Relaxed structures from a DFT study of H2O2 adsorbed on hydroxylated anatase TiO2(001), with 4.7 terminal OH per nm²

They can include metastable forms and reference structures, such as a clean host or a free molecule. Learned potentials proposed many of the starting structures, and made any amorphous part.

A slab (H14O80Ti36), relaxed in r2SCAN+rVV10 with the first 63 atoms held:
130
Lattice="11.3252 0 0 0 11.3252 0 0 0 29" pbc="T T F"
H 8.209 0.358 5
H 1.219 0.565 5.51
H 5.074 3.08 5.616
O 7.602 0.597 5.709
H 11.316 2.146 5.725
O 0.296 0.587 5.818
O 3.492 0.589 5.821
H 3.692 1.567 5.768
H 7.426 2.144 5.76
O 11.254 3.138 5.788
O 4.137 3.077 5.883
O 7.269 3.125 5.881
O 0.017 5.879 6.621
O 3.733 5.895 6.627
O 7.56 5.909 6.598
O 11.28 9.149 6.622
O 3.805 9.166 6.598
O 7.571 9.197 6.658
Ti 11.31 4.165 7.205
Ti 3.755 10.856 7.22
Ti 7.536 10.867 7.233
Ti 3.772 4.221 7.28
Ti 7.527 4.213 7.252
Ti 11.322 10.812 7.269
Ti -0.001 7.499 7.414
Ti 3.772 7.538 7.405
Ti 7.549 7.511 7.417
O 9.453 11.131 7.65
O 5.666 11.151 7.643
O 1.909 3.917 7.657
O 9.411 4.004 7.693
O 5.644 4.198 7.778
O 5.663 7.532 7.775
O 9.434 7.519 7.785
O 1.884 7.566 7.78
O 1.871 10.9 7.752
O 3.765 3.738 9.233
O 7.541 3.722 9.218
O 11.323 3.737 9.187
O 7.551 11.246 9.197
O 11.315 11.25 9.237
O 3.781 11.277 9.204
O 3.774 7.502 9.328
O 7.546 7.479 9.333
O 11.324 7.494 9.337
Ti 1.874 3.714 9.639
Ti 9.431 3.734 9.633
Ti 5.655 11.305 9.639
Ti 9.438 11.298 9.65
Ti 5.659 3.75 9.663
Ti 1.887 7.501 9.727
Ti 5.658 7.518 9.728
Ti 9.437 7.51 9.728
Ti 1.89 11.271 9.658
O 1.877 1.839 10.058
O 5.665 1.846 10.059
O 9.434 1.844 10.06
O 1.883 5.615 10.093
O 5.657 5.631 10.125
O 9.435 5.617 10.103
O 1.894 9.389 10.119
O 5.66 9.404 10.093
O 9.427 9.398 10.096
O 5.646 11.281 11.598
O 9.454 11.296 11.643
O 1.909 3.725 11.658
O 5.672 3.72 11.695
O 9.403 3.726 11.669
O 1.873 7.509 11.676
O 5.652 7.522 11.7
O 9.431 7.507 11.689
O 1.859 11.294 11.667
Ti 5.635 9.408 12.03
Ti 9.442 9.414 12.036
Ti 5.66 1.822 12.072
Ti 1.895 1.87 12.099
Ti 9.442 1.87 12.091
Ti 1.89 5.61 12.091
Ti 5.67 5.587 12.12
Ti 9.43 5.599 12.119
Ti 1.84 9.412 12.057
O 3.747 9.421 12.446
O 7.533 9.412 12.422
O 3.78 1.826 12.518
O 7.554 1.804 12.501
O 11.324 1.872 12.52
O 0 5.562 12.52
O 3.789 5.634 12.521
O 11.304 9.367 12.474
O 7.539 5.636 12.568
O 5.681 1.379 13.965
O 1.906 5.949 13.994
O 1.85 9.371 14.019
O 9.421 9.412 13.98
O 5.645 9.491 13.992
O 1.909 1.825 14.08
O 9.413 1.753 14.083
O 5.641 5.769 14.118
O 9.448 5.812 14.063
Ti 7.51 9.398 14.327
Ti 3.73 9.429 14.354
Ti 11.274 9.377 14.437
Ti 3.796 1.428 14.499
Ti 7.55 1.389 14.458
Ti 0.024 1.527 14.496
Ti 0.018 5.989 14.491
Ti 3.781 6.084 14.482
Ti 7.561 6.046 14.555
O 0.066 11.183 14.913
O 0.004 7.678 15.094
O 3.811 7.765 15.103
O 7.553 7.774 15.12
O 3.686 11.072 15.14
O 7.67 11.043 15.162
O 4.154 2.506 15.872
O 7.163 2.515 15.852
O 0.224 4.937 15.902
O 3.45 4.965 15.918
H 3.912 3.476 15.958
O 7.618 5.061 16.007
O 11.278 2.413 16.126
H 6.209 2.532 16.071
H 0.066 3.975 16.113
H 7.548 4.072 16.059
H 2.514 4.942 16.178
H 9.075 10.722 16.369
O 10.501 9.458 16.558
H 10.043 8.644 16.823
H 11.077 1.927 16.932
O 9.689 10.514 17.109

A slab (H14O80Ti36), relaxed in r2SCAN+rVV10 with the first 63 atoms held:
130
Lattice="11.3252 0 0 0 11.3252 0 0 0 29" pbc="T T F"
H 8.209 0.358 5
H 1.219 0.565 5.51
H 5.074 3.08 5.616
O 7.602 0.597 5.709
H 11.316 2.146 5.725
O 0.296 0.587 5.818
O 3.492 0.589 5.821
H 3.692 1.567 5.768
H 7.426 2.144 5.76
O 11.254 3.138 5.788
O 4.137 3.077 5.883
O 7.269 3.125 5.881
O 0.017 5.879 6.621
O 3.733 5.895 6.627
O 7.56 5.909 6.598
O 11.28 9.149 6.622
O 3.805 9.166 6.598
O 7.571 9.197 6.658
Ti 11.31 4.165 7.205
Ti 3.755 10.856 7.22
Ti 7.536 10.867 7.233
Ti 3.772 4.221 7.28
Ti 7.527 4.213 7.252
Ti 11.322 10.812 7.269
Ti -0.001 7.499 7.414
Ti 3.772 7.538 7.405
Ti 7.549 7.511 7.417
O 9.453 11.131 7.65
O 5.666 11.151 7.643
O 1.909 3.917 7.657
O 9.411 4.004 7.693
O 5.644 4.198 7.778
O 5.663 7.532 7.775
O 9.434 7.519 7.785
O 1.884 7.566 7.78
O 1.871 10.9 7.752
O 3.765 3.738 9.233
O 7.541 3.722 9.218
O 11.323 3.737 9.187
O 7.551 11.246 9.197
O 11.315 11.25 9.237
O 3.781 11.277 9.204
O 3.774 7.502 9.328
O 7.546 7.479 9.333
O 11.324 7.494 9.337
Ti 1.874 3.714 9.639
Ti 9.431 3.734 9.633
Ti 5.655 11.305 9.639
Ti 9.438 11.298 9.65
Ti 5.659 3.75 9.663
Ti 1.887 7.501 9.727
Ti 5.658 7.518 9.728
Ti 9.437 7.51 9.728
Ti 1.89 11.271 9.658
O 1.877 1.839 10.058
O 5.665 1.846 10.059
O 9.434 1.844 10.06
O 1.883 5.615 10.093
O 5.657 5.631 10.125
O 9.435 5.617 10.103
O 1.894 9.389 10.119
O 5.66 9.404 10.093
O 9.427 9.398 10.096
O 5.652 11.297 11.629
O 9.433 11.284 11.619
O 1.885 3.722 11.671
O 5.659 3.725 11.692
O 9.426 3.721 11.682
O 1.875 7.513 11.666
O 5.655 7.517 11.695
O 9.434 7.504 11.692
O 1.892 11.294 11.657
Ti 1.879 9.415 12.04
Ti 5.654 9.416 12.03
Ti 9.43 9.405 12.03
Ti 5.667 1.847 12.107
Ti 9.433 1.842 12.08
Ti 1.892 1.863 12.103
Ti 1.873 5.616 12.093
Ti 5.654 5.597 12.122
Ti 9.434 5.586 12.126
O 3.767 9.406 12.431
O 7.543 9.403 12.423
O 11.318 9.398 12.432
O 0.006 1.814 12.518
O 7.551 1.82 12.508
O 3.768 5.616 12.526
O 11.316 5.59 12.541
O 3.772 1.824 12.561
O 7.536 5.623 12.575
O 9.439 1.518 14.004
O 1.885 6.074 13.975
O 1.881 9.41 13.993
O 5.655 9.44 13.974
O 9.426 9.439 13.98
O 5.689 1.621 14.065
O 1.869 1.731 14.101
O 5.621 5.807 14.107
O 9.443 5.816 14.086
Ti 3.768 9.43 14.348
Ti 7.54 9.385 14.344
Ti 11.315 9.405 14.352
Ti 0.007 1.411 14.486
Ti 3.784 1.448 14.538
Ti 7.572 1.362 14.493
Ti 7.543 6.041 14.54
Ti 0.007 6.089 14.514
Ti 3.755 6.112 14.479
O 7.528 7.745 15.12
O 3.802 7.786 15.125
O 11.282 7.785 15.148
O 7.521 11.026 15.146
O 0.016 11.071 15.117
O 3.762 11.082 15.127
O 7.773 2.433 15.945
O 11.029 2.534 15.92
H 7.784 4.011 15.911
O 0.302 5.026 15.903
O 3.373 4.984 15.88
O 3.87 2.484 15.993
H 3.703 3.476 15.998
H 0.097 4.049 15.983
O 7.552 4.981 15.973
H 2.443 5.027 16.173
H 10.138 2.483 16.3
H 7.089 2.414 16.701
H 5.113 2.472 17.204
H 6.352 4.454 17.375
O 5.94 2.615 17.725
O 5.817 4.018 18.069

A slab (H14O80Ti36), relaxed in r2SCAN+rVV10 with the first 63 atoms held:
130
Lattice="11.3252 0 0 0 11.3252 0 0 0 29" pbc="T T F"
H 8.209 0.358 5
H 1.219 0.565 5.51
H 5.074 3.08 5.616
O 7.602 0.597 5.709
H 11.316 2.146 5.725
O 0.296 0.587 5.818
O 3.492 0.589 5.821
H 3.692 1.567 5.768
H 7.426 2.144 5.76
O 11.254 3.138 5.788
O 4.137 3.077 5.883
O 7.269 3.125 5.881
O 0.017 5.879 6.621
O 3.733 5.895 6.627
O 7.56 5.909 6.598
O 11.28 9.149 6.622
O 3.805 9.166 6.598
O 7.571 9.197 6.658
Ti 11.31 4.165 7.205
Ti 3.755 10.856 7.22
Ti 7.536 10.867 7.233
Ti 3.772 4.221 7.28
Ti 7.527 4.213 7.252
Ti 11.322 10.812 7.269
Ti -0.001 7.499 7.414
Ti 3.772 7.538 7.405
Ti 7.549 7.511 7.417
O 9.453 11.131 7.65
O 5.666 11.151 7.643
O 1.909 3.917 7.657
O 9.411 4.004 7.693
O 5.644 4.198 7.778
O 5.663 7.532 7.775
O 9.434 7.519 7.785
O 1.884 7.566 7.78
O 1.871 10.9 7.752
O 3.765 3.738 9.233
O 7.541 3.722 9.218
O 11.323 3.737 9.187
O 7.551 11.246 9.197
O 11.315 11.25 9.237
O 3.781 11.277 9.204
O 3.774 7.502 9.328
O 7.546 7.479 9.333
O 11.324 7.494 9.337
Ti 1.874 3.714 9.639
Ti 9.431 3.734 9.633
Ti 5.655 11.305 9.639
Ti 9.438 11.298 9.65
Ti 5.659 3.75 9.663
Ti 1.887 7.501 9.727
Ti 5.658 7.518 9.728
Ti 9.437 7.51 9.728
Ti 1.89 11.271 9.658
O 1.877 1.839 10.058
O 5.665 1.846 10.059
O 9.434 1.844 10.06
O 1.883 5.615 10.093
O 5.657 5.631 10.125
O 9.435 5.617 10.103
O 1.894 9.389 10.119
O 5.66 9.404 10.093
O 9.427 9.398 10.096
O 5.639 11.286 11.603
O 9.416 11.291 11.636
O 1.842 3.727 11.66
O 5.67 3.72 11.685
O 9.456 3.718 11.67
O 1.909 7.516 11.668
O 5.66 7.517 11.705
O 9.419 7.509 11.697
O 1.9 11.292 11.667
Ti 5.654 9.407 12.036
Ti 9.409 9.411 12.049
Ti 5.647 1.827 12.07
Ti 1.867 1.872 12.089
Ti 9.425 1.857 12.087
Ti 1.886 5.619 12.086
Ti 5.676 5.581 12.12
Ti 9.45 5.59 12.114
Ti 1.908 9.413 12.06
O 11.323 9.385 12.437
O 7.546 1.825 12.495
O 11.304 1.77 12.527
O 3.748 1.878 12.501
O 0.009 5.627 12.519
O 3.782 5.595 12.515
O 7.554 5.589 12.548
O 3.778 9.411 12.489
O 7.535 9.409 12.469
O 5.65 1.444 13.961
O 1.901 6.036 13.981
O 1.891 9.375 14.022
O 5.66 9.524 13.977
O 9.422 9.469 13.995
O 9.409 1.741 14.089
O 1.855 1.861 14.085
O 5.644 5.73 14.11
O 9.477 5.738 14.068
Ti 11.318 9.405 14.333
Ti 7.521 9.405 14.411
Ti 3.794 9.457 14.431
Ti 7.531 1.421 14.459
Ti 3.756 1.522 14.473
Ti 11.322 1.463 14.505
Ti 7.588 5.966 14.53
Ti 0.02 6.076 14.504
Ti 3.776 6.069 14.462
O 7.62 7.684 15.02
O 3.858 7.742 15.087
O 11.262 7.778 15.12
O 0.01 11.118 15.064
O 7.598 11.102 15.133
O 3.592 11.179 15.067
O 4.141 2.545 15.892
O 7.126 2.522 15.879
O 0.303 5.026 15.906
O 3.394 4.984 15.907
O 11.249 2.495 16.048
H 3.886 3.509 15.996
H 0.127 4.048 16.024
O 7.611 5.049 16.036
H 6.165 2.57 16.061
H 7.516 4.063 16.1
H 2.448 4.976 16.144
H 6.018 8.185 16.437
O 4.966 9.741 16.55
H 5.22 10.675 16.461
O 6.271 9.115 16.566
H 10.644 2.249 16.756

A slab (H14O80Ti36), relaxed in r2SCAN+rVV10 with the first 63 atoms held:
130
Lattice="11.3252 0 0 0 11.3252 0 0 0 29" pbc="T T F"
H 8.209 0.358 5
H 1.219 0.565 5.51
H 5.074 3.08 5.616
O 7.602 0.597 5.709
H 11.316 2.146 5.725
O 0.296 0.587 5.818
O 3.492 0.589 5.821
H 3.692 1.567 5.768
H 7.426 2.144 5.76
O 11.254 3.138 5.788
O 4.137 3.077 5.883
O 7.269 3.125 5.881
O 0.017 5.879 6.621
O 3.733 5.895 6.627
O 7.56 5.909 6.598
O 11.28 9.149 6.622
O 3.805 9.166 6.598
O 7.571 9.197 6.658
Ti 11.31 4.165 7.205
Ti 3.755 10.856 7.22
Ti 7.536 10.867 7.233
Ti 3.772 4.221 7.28
Ti 7.527 4.213 7.252
Ti 11.322 10.812 7.269
Ti -0.001 7.499 7.414
Ti 3.772 7.538 7.405
Ti 7.549 7.511 7.417
O 9.453 11.131 7.65
O 5.666 11.151 7.643
O 1.909 3.917 7.657
O 9.411 4.004 7.693
O 5.644 4.198 7.778
O 5.663 7.532 7.775
O 9.434 7.519 7.785
O 1.884 7.566 7.78
O 1.871 10.9 7.752
O 3.765 3.738 9.233
O 7.541 3.722 9.218
O 11.323 3.737 9.187
O 7.551 11.246 9.197
O 11.315 11.25 9.237
O 3.781 11.277 9.204
O 3.774 7.502 9.328
O 7.546 7.479 9.333
O 11.324 7.494 9.337
Ti 1.874 3.714 9.639
Ti 9.431 3.734 9.633
Ti 5.655 11.305 9.639
Ti 9.438 11.298 9.65
Ti 5.659 3.75 9.663
Ti 1.887 7.501 9.727
Ti 5.658 7.518 9.728
Ti 9.437 7.51 9.728
Ti 1.89 11.271 9.658
O 1.877 1.839 10.058
O 5.665 1.846 10.059
O 9.434 1.844 10.06
O 1.883 5.615 10.093
O 5.657 5.631 10.125
O 9.435 5.617 10.103
O 1.894 9.389 10.119
O 5.66 9.404 10.093
O 9.427 9.398 10.096
O 5.64 11.283 11.603
O 9.457 11.294 11.647
O 1.898 3.723 11.662
O 5.665 3.718 11.694
O 9.388 3.727 11.664
O 1.877 7.512 11.669
O 5.661 7.521 11.702
O 9.448 7.507 11.69
O 1.867 11.294 11.664
Ti 1.869 9.413 12.049
Ti 5.665 9.409 12.035
Ti 9.468 9.412 12.047
Ti 5.64 1.822 12.079
Ti 1.88 1.867 12.098
Ti 9.412 1.872 12.083
Ti 1.885 5.613 12.087
Ti 5.672 5.584 12.119
Ti 9.424 5.598 12.116
O 3.771 9.412 12.443
O 7.561 9.411 12.432
O 3.755 1.822 12.531
O 7.532 1.784 12.491
O 11.304 1.865 12.509
O 3.782 5.622 12.514
O 11.32 5.555 12.518
O 0.007 9.377 12.477
O 7.538 5.638 12.563
O 5.654 1.435 13.986
O 1.896 6.017 13.974
O 1.883 9.381 14.005
O 9.456 9.372 14.004
O 5.667 9.507 13.989
O 1.87 1.791 14.091
O 9.386 1.828 14.074
O 5.634 5.737 14.112
O 9.446 5.799 14.067
Ti 7.566 9.399 14.341
Ti 0.018 9.391 14.439
Ti 3.787 9.417 14.352
Ti 3.771 1.418 14.516
Ti 7.534 1.4 14.466
Ti 11.302 1.548 14.47
Ti 0.004 6.009 14.478
Ti 3.776 6.071 14.465
Ti 7.551 6.037 14.559
O 11.221 11.201 14.91
O 11.289 7.69 15.122
O 3.84 7.753 15.084
O 7.512 7.758 15.107
O 7.637 11.066 15.111
O 3.654 11.056 15.165
O 4.053 2.477 15.911
O 7.188 2.498 15.906
O 3.387 4.949 15.882
O 0.31 4.973 15.888
H 3.842 3.456 15.976
O 7.606 5.048 16.008
O 11.243 2.479 16.088
H 0.13 3.999 16.055
H 7.529 4.058 16.06
H 2.435 4.917 16.095
H 6.256 2.482 16.189
H 1.442 10.38 16.5
H 1.169 7.862 16.602
O 0.777 9.674 16.553
H 10.599 2.235 16.76
O 1.555 8.593 17.125
